Relaxed surfaces of LaBO3 (P21/m)

Miller indices refer to the conventional cell with roughly a = 4.2 Å, b = 5.1 Å, c = 6.3 Å, beta = 107.9°. A slab's termination, or an adsorbate's site, needn't be the most stable one. Unless it was free, the lattice is the bulk crystal's, which may come from another functional.

A (001) slab (6 B, 6 La and 18 O atoms), relaxed in r2SCAN:
30
Lattice="4.1876 0 0 0 5.0896 0 0 0 31.6607" pbc="T T F"
O 1.891 2.597 7.856
O 1.891 5.038 7.856
La 3.938 1.272 8.246
B 1.421 3.817 8.249
O 0.267 3.817 9.062
O 3.577 1.272 10.55
B 2.424 1.272 11.307
La 4.085 3.817 11.439
O 1.929 0.086 11.773
O 1.929 2.458 11.773
O 3.916 2.632 13.85
O 3.916 5.003 13.85
La 1.761 1.272 14.175
B 3.424 3.817 14.334
O 2.299 3.817 15.124
O 1.296 1.272 16.536
B 0.171 1.272 17.326
La 1.834 3.817 17.485
O 3.867 0.087 17.81
O 3.867 2.458 17.81
O 1.666 2.631 19.888
O 1.666 5.003 19.888
La 3.698 1.272 20.222
B 1.172 3.817 20.353
O 0.018 3.817 21.111
O 3.328 1.272 22.599
B 2.174 1.272 23.412
La 3.845 3.817 23.414
O 1.705 0.052 23.804
O 1.705 2.493 23.804

A (110) slab (8 B, 8 La and 24 O atoms), relaxed in r2SCAN:
40
Lattice="6.4356 0 0 -1.4587 6.4274 0 0 0 26.9089" pbc="T T F"
O 1.935 0.426 7.9
O 4.905 2.313 8.327
O 3.033 3.93 8.305
La 0.82 2.52 8.657
B -0.217 6.038 8.745
B 3.731 2.854 8.79
La 2.652 6.238 9.097
O 0.369 4.875 9.206
O 0.083 0.052 9.363
O 3.092 2.109 9.805
O 0.421 2.749 10.978
O 3.432 4.745 11.328
O 1.665 6.321 11.379
La -0.639 4.992 11.587
B -0.211 1.972 11.923
B 2.292 5.22 11.921
La 2.729 2.236 12.184
O 0.42 0.848 12.379
O 5.099 2.443 12.54
O 1.655 4.482 12.88
O -1.055 5.107 14.029
O 3.396 0.718 14.369
O 1.64 2.313 14.53
La 5.766 0.926 14.724
B 2.271 1.189 14.986
B 4.744 4.369 14.988
La 1.24 4.597 15.322
O 5.371 3.268 15.53
O 3.604 4.844 15.581
O 1.638 0.413 15.931
O 5.403 1.053 17.104
O 1.977 3.11 17.545
O 0.232 4.714 17.703
La 4.385 3.351 17.812
B 4.764 0.308 18.119
B 0.818 3.551 18.164
La 1.24 0.641 18.252
O 3.59 0.848 18.582
O 4.004 5.659 18.604
O 0.125 2.735 19.009

A (100) slab (6 B, 6 La and 18 O atoms), relaxed in r2SCAN:
30
Lattice="5.0896 0 0 0 6.4356 0 0 0 26.0817" pbc="T T F"
O 0.104 2.011 8.008
O 2.44 2.011 8.008
B 1.272 1.311 8.132
O 1.272 0.017 8.63
La 1.272 4.06 8.712
O 3.817 4.837 9.227
La 3.817 0.83 9.589
B 3.817 3.823 10.165
O 2.63 3.262 10.546
O 5.005 3.262 10.546
O 0.089 0.437 11.675
O 2.456 0.437 11.675
B 1.272 6.242 11.97
La 1.272 2.706 12.527
O 1.272 5.112 12.751
O 3.817 3.383 13.33
La 3.817 5.789 13.554
B 3.817 2.253 14.112
O 2.634 1.622 14.406
O 5.001 1.622 14.406
O 0.085 5.233 15.536
O 2.46 5.233 15.536
B 1.272 4.672 15.917
La 1.272 1.229 16.492
O 1.272 3.658 16.854
La 3.817 4.435 17.37
O 3.817 2.042 17.452
B 3.817 0.748 17.95
O 2.649 0.048 18.074
O 4.985 0.048 18.074

A (111) slab (10 B, 10 La and 30 O atoms), relaxed in r2SCAN:
50
Lattice="6.5909 0 0 -2.5059 7.8129 0 0 0 28.0267" pbc="T T F"
O 0.753 1.403 8.14
O 2.993 2.41 8.159
B 2.082 1.368 8.429
La 5.142 1.024 8.73
O 2.705 0.303 9.077
O -1.274 5.171 9.106
B -0.592 4.128 9.641
La 3.08 4.273 9.579
O 5.305 2.962 9.975
O 2.376 6.698 9.957
O 0.686 4.272 10.117
O -0.089 0.371 10.81
B 3.437 6.935 10.821
La -0.122 6.657 10.865
O 4.022 5.904 11.488
O 2.746 3.11 11.594
La 0.336 2.404 12.012
B 3.373 2.015 12.155
O 2.694 0.836 12.282
O 4.591 2.193 12.753
O -0.437 4.815 12.761
O 1.54 6.092 13.154
B 0.79 4.96 13.356
La 3.813 4.641 13.584
O 1.367 3.867 13.966
O 0.124 1.077 14.061
La 4.269 0.303 14.443
B -1.804 7.798 14.671
O 4.036 6.665 14.873
O 1.928 0.129 15.266
O 3.491 2.752 15.273
O -1.203 4.109 15.745
B 4.71 2.929 15.872
La 1.155 2.54 16.015
O 5.336 1.835 16.432
O 1.554 6.853 16.539
O 1.58 4.573 17.217
B 2.139 5.823 17.206
La -0.893 6.1 17.162
O 0.805 0.672 17.909
O 2.777 1.982 18.051
O 3.2 6.059 18.07
La 5.002 0.672 18.448
B 2.083 0.816 18.386
O -1.214 4.641 18.949
O 0.259 7.586 18.92
La 2.94 3.92 19.297
B -0.591 3.577 19.598
O 5.089 2.534 19.868
O 0.738 3.541 19.886
